Relaxed structures: P-6m2 WC(10-11) on P63mc ZnS(10-10) [4H polytype]

9 cells of WC(10-11) on 2 of ZnS(10-10), with [10-1-2] along [1-210]; the film is strained by +0.2% and −5.0% in the plane and +1.4% along its normal. The learned potential PET-MAD placed the film on the substrate, for up to three pairs of terminations. DFT then relaxed up to 6 Å on each side of the interface, with the rest of the substrate held and the rest of the film rigid, and the same atoms of each slab alone.

The interface (63 C, 48 S, 63 W and 48 Zn atoms), relaxed in r2SCAN+rVV10:
222
Lattice="-7.5918 0 0 -3.7959 -12.425 0 0 0 46.08" pbc="T T F"
S -7.597 -11.805 6.983
S -3.801 -11.805 6.983
Zn -7.592 -9.761 7.663
Zn -3.797 -9.761 7.663
Zn -5.699 -0.192 8.043
Zn -1.903 -0.192 8.043
S -5.695 -2.471 8.114
S -1.9 -2.471 8.114
S -9.492 -8.589 8.209
S -5.696 -8.589 8.209
Zn -9.495 -6.417 8.788
Zn -5.699 -6.417 8.788
Zn -7.593 -2.882 9.257
Zn -3.797 -2.882 9.257
S -7.596 -5.396 9.366
S -3.8 -5.396 9.366
S -9.491 -11.731 10.36
S -5.695 -11.731 10.36
Zn -9.491 -9.446 10.493
Zn -5.695 -9.446 10.493
S -7.593 -8.556 11.503
S -3.797 -8.556 11.503
S -7.592 -2.344 11.537
S -3.796 -2.344 11.537
Zn -7.593 -0.015 11.512
Zn -3.797 -0.015 11.512
Zn -7.592 -6.229 11.575
Zn -3.796 -6.229 11.575
S -5.694 -5.436 12.617
S -1.898 -5.436 12.617
Zn -5.694 -3.106 12.617
Zn -1.898 -3.106 12.617
S -7.592 -11.649 13.713
S -3.796 -11.649 13.713
Zn -7.592 -9.318 13.713
Zn -3.796 -9.318 13.713
S -9.49 -8.539 14.808
S -5.694 -8.539 14.808
Zn -9.49 -6.216 14.808
Zn -5.694 -6.216 14.808
S -5.694 -2.327 14.808
S -1.898 -2.327 14.808
Zn -5.694 -0.003 14.808
Zn -1.898 -0.003 14.808
S -7.592 -5.436 15.904
S -3.796 -5.436 15.904
Zn -7.592 -3.106 15.904
Zn -3.796 -3.106 15.904
S -9.49 -11.649 17
S -5.694 -11.649 17
Zn -9.49 -9.318 17
Zn -5.694 -9.318 17
S -7.592 -8.539 18.096
S -3.796 -8.539 18.096
Zn -7.592 -6.216 18.096
Zn -3.796 -6.216 18.096
S -7.592 -2.327 18.096
S -3.796 -2.327 18.096
Zn -7.592 -0.003 18.096
Zn -3.796 -0.003 18.096
S -5.694 -5.436 19.191
S -1.898 -5.436 19.191
Zn -5.694 -3.106 19.191
Zn -1.898 -3.106 19.191
S -7.592 -11.649 20.287
S -3.796 -11.649 20.287
Zn -7.592 -9.318 20.287
Zn -3.796 -9.318 20.287
Zn -5.83 -6.295 21.347
Zn -2.016 -6.284 21.343
S -2.096 -2.255 21.308
S -5.817 -2.218 21.265
Zn -9.477 -12.313 21.471
Zn -5.707 -12.333 21.469
S -9.463 -8.578 21.504
S -5.688 -8.596 21.529
Zn -7.735 -3.007 22.182
S -7.743 -5.35 22.307
Zn -3.984 -3.165 22.295
S -3.942 -5.479 22.395
S -5.185 -11.736 23.615
S -9.093 -11.572 23.666
Zn -5.328 -9.463 23.752
Zn -9.271 -9.299 23.787
S -4.381 -2.216 24.312
Zn -4.27 -6.267 24.532
Zn -8.178 -4.823 24.516
S -7.88 -2.466 24.463
S -3.487 -8.445 24.945
Zn -7.019 -11.799 24.999
Zn -6.294 -0.6 25.191
S -7.14 -9.075 25.273
Zn -2.28 -1.912 25.391
S -6.466 -6.015 25.505
S -2.668 -4.887 25.567
Zn -5.442 -3.382 25.907
W -7.115 -10.365 27.412
W -3.245 -8.988 27.43
W -7.067 -7.57 27.384
W -10.837 -11.679 27.492
W -3.187 -6.24 27.511
W -6.997 -4.749 27.535
W -3.171 -3.409 27.537
W -7.036 -2.016 27.51
W -3.24 -0.659 27.502
C -4.912 -10.338 27.719
C -8.724 -8.957 27.746
C -4.871 -7.567 27.727
C -8.703 -11.705 27.776
C -8.63 -6.206 27.773
C -4.812 -4.778 27.768
C -8.607 -3.417 27.785
C -4.829 -2.052 27.765
C -1.092 -0.654 27.752
W -5.351 -11.696 29.327
W -9.135 -10.322 29.349
W -5.353 -8.951 29.294
W -9.124 -7.578 29.338
W -5.325 -6.2 29.319
W -5.329 -0.662 29.348
W -1.511 -4.81 29.355
W -5.312 -3.421 29.363
W -1.525 -2.031 29.354
C -10.776 -11.707 29.615
C -6.984 -10.321 29.62
C -3.195 -8.949 29.637
C -6.969 -7.568 29.613
C -3.167 -6.182 29.633
C -6.955 -2.038 29.631
C -3.17 -0.661 29.644
C -6.952 -4.811 29.653
C -3.153 -3.425 29.653
W -3.658 -10.324 31.245
W -7.444 -8.948 31.24
W -3.651 -7.575 31.244
W -7.432 -6.195 31.249
W -7.447 -11.703 31.253
W -3.638 -4.81 31.254
W -7.437 -3.424 31.262
W -3.643 -2.039 31.264
W -7.445 -0.658 31.252
C -5.278 -11.704 31.544
C -9.077 -10.327 31.546
C -5.278 -8.948 31.539
C -9.073 -7.568 31.544
C -5.271 -6.191 31.539
C -5.267 -3.425 31.549
C -1.472 -2.042 31.55
C -5.273 -0.66 31.548
C -9.059 -4.808 31.55
W -9.551 -11.708 33.151
W -5.755 -10.328 33.151
W -9.551 -8.947 33.151
W -5.755 -7.567 33.151
W -1.959 -6.186 33.151
W -5.755 -4.806 33.151
W -1.959 -3.425 33.151
W -5.755 -2.045 33.151
W -1.959 -0.664 33.151
C -7.386 -11.707 33.461
C -3.59 -10.326 33.461
C -7.386 -8.946 33.461
C -3.59 -7.565 33.461
C -7.386 -6.185 33.461
C -3.59 -4.804 33.461
C -7.386 -3.424 33.461
C -3.59 -2.043 33.461
C -7.386 -0.662 33.461
W -4.087 -11.709 35.065
W -7.883 -10.328 35.065
W -4.087 -8.948 35.065
W -7.883 -7.567 35.065
W -4.087 -6.187 35.065
W -7.883 -4.806 35.065
W -4.087 -3.426 35.065
W -7.883 -2.045 35.065
W -4.087 -0.664 35.065
C -9.512 -11.709 35.371
C -5.717 -10.328 35.371
C -9.512 -8.948 35.371
C -5.717 -7.567 35.371
C -1.921 -6.187 35.371
C -5.717 -4.806 35.371
C -1.921 -3.426 35.371
C -5.717 -2.045 35.371
C -1.921 -0.664 35.371
W -6.21 -11.709 36.989
W -10.006 -10.329 36.989
W -6.21 -8.948 36.989
W -2.414 -7.567 36.989
W -6.21 -6.187 36.989
W -2.414 -4.806 36.989
W -6.21 -3.426 36.989
W -2.414 -2.045 36.989
W -6.21 -0.665 36.989
C -4.052 -11.71 37.283
C -7.848 -10.329 37.283
C -4.052 -8.949 37.283
C -7.848 -7.568 37.283
C -4.052 -6.188 37.283
C -7.848 -4.807 37.283
C -4.052 -3.426 37.283
C -7.848 -2.046 37.283
C -4.052 -0.665 37.283
W -8.347 -11.709 38.856
W -4.551 -10.329 38.856
W -8.347 -8.948 38.856
W -4.551 -7.568 38.856
W -8.347 -6.187 38.856
W -4.551 -4.807 38.856
W -8.347 -3.426 38.856
W -4.551 -2.046 38.856
W -0.755 -0.665 38.856
C -6.159 -11.707 39.15
C -9.955 -10.326 39.15
C -6.159 -8.945 39.15
C -2.363 -7.565 39.15
C -6.159 -6.184 39.15
C -2.363 -4.804 39.15
C -6.159 -3.423 39.15
C -2.363 -2.043 39.15
C -6.159 -0.662 39.15

The strained slab of P-6m2 WC(10-11) alone (63 C and 63 W atoms), relaxed in r2SCAN+rVV10:
126
Lattice="-7.5918 0 0 -3.7959 -12.425 0 0 0 25.6" pbc="T T F"
W -10.884 -11.706 6.973
W -7.088 -10.326 6.973
W -3.292 -8.945 6.973
W -7.088 -7.564 6.973
W -3.292 -6.184 6.973
W -7.088 -4.803 6.973
W -3.292 -3.423 6.973
W -7.088 -2.042 6.973
W -3.292 -0.662 6.973
C -8.723 -11.7 7.22
C -4.927 -10.32 7.22
C -8.723 -8.939 7.22
C -4.927 -7.559 7.22
C -8.723 -6.178 7.22
C -4.927 -4.798 7.22
C -1.131 -3.417 7.22
C -4.927 -2.036 7.22
C -1.131 -0.656 7.22
W -5.39 -11.706 8.818
W -9.185 -10.325 8.818
W -5.39 -8.945 8.818
W -9.185 -7.564 8.818
W -5.39 -6.184 8.818
W -1.594 -4.803 8.818
W -5.39 -3.422 8.818
W -1.594 -2.042 8.818
W -5.39 -0.661 8.818
C -10.825 -11.705 9.083
C -7.029 -10.325 9.083
C -3.234 -8.944 9.083
C -7.03 -7.563 9.083
C -3.234 -6.183 9.083
C -7.029 -4.802 9.083
C -3.234 -3.422 9.083
C -7.029 -2.041 9.083
C -3.234 -0.661 9.083
W -7.505 -11.705 10.716
W -3.709 -10.324 10.716
W -7.505 -8.944 10.716
W -3.709 -7.563 10.716
W -7.505 -6.182 10.716
W -3.709 -4.802 10.716
W -7.505 -3.421 10.716
W -3.709 -2.041 10.716
W -7.505 -0.66 10.716
C -5.335 -11.705 11.014
C -9.131 -10.324 11.014
C -5.335 -8.944 11.014
C -9.131 -7.563 11.014
C -5.335 -6.183 11.014
C -1.539 -4.802 11.014
C -5.335 -3.422 11.014
C -1.539 -2.041 11.014
C -5.335 -0.661 11.014
W -9.617 -11.704 12.617
W -5.821 -10.324 12.617
W -9.617 -8.943 12.617
W -5.821 -7.563 12.617
W -2.025 -6.182 12.617
W -5.821 -4.802 12.617
W -2.025 -3.421 12.617
W -5.821 -2.041 12.617
W -2.025 -0.66 12.617
C -7.451 -11.703 12.928
C -3.655 -10.322 12.928
C -7.451 -8.942 12.928
C -3.655 -7.561 12.928
C -7.451 -6.181 12.928
C -3.655 -4.8 12.928
C -7.451 -3.42 12.928
C -3.655 -2.039 12.928
C -7.451 -0.659 12.928
W -4.152 -11.705 14.531
W -7.948 -10.325 14.531
W -4.152 -8.944 14.531
W -7.948 -7.563 14.531
W -4.152 -6.183 14.531
W -7.948 -4.802 14.531
W -4.152 -3.422 14.531
W -7.948 -2.041 14.531
W -4.152 -0.661 14.531
C -9.578 -11.705 14.837
C -5.782 -10.325 14.837
C -9.578 -8.944 14.837
C -5.782 -7.564 14.837
C -1.986 -6.183 14.837
C -5.782 -4.802 14.837
C -1.986 -3.422 14.837
C -5.782 -2.041 14.837
C -1.986 -0.661 14.837
W -6.276 -11.705 16.456
W -10.072 -10.325 16.456
W -6.276 -8.944 16.456
W -2.48 -7.564 16.456
W -6.276 -6.183 16.456
W -2.48 -4.803 16.456
W -6.276 -3.422 16.456
W -2.48 -2.042 16.456
W -6.276 -0.661 16.456
C -4.118 -11.706 16.75
C -7.913 -10.325 16.75
C -4.118 -8.945 16.75
C -7.913 -7.564 16.75
C -4.117 -6.184 16.75
C -7.913 -4.803 16.75
C -4.117 -3.423 16.75
C -7.913 -2.042 16.75
C -4.117 -0.662 16.75
W -8.412 -11.706 18.323
W -4.617 -10.325 18.323
W -8.412 -8.944 18.323
W -4.617 -7.564 18.323
W -8.412 -6.183 18.323
W -4.617 -4.803 18.323
W -8.412 -3.422 18.323
W -4.617 -2.042 18.323
W -0.821 -0.661 18.323
C -6.225 -11.703 18.616
C -10.02 -10.322 18.616
C -6.225 -8.942 18.616
C -2.429 -7.561 18.616
C -6.225 -6.181 18.616
C -2.429 -4.8 18.616
C -6.225 -3.419 18.616
C -2.429 -2.039 18.616
C -6.225 -0.658 18.616
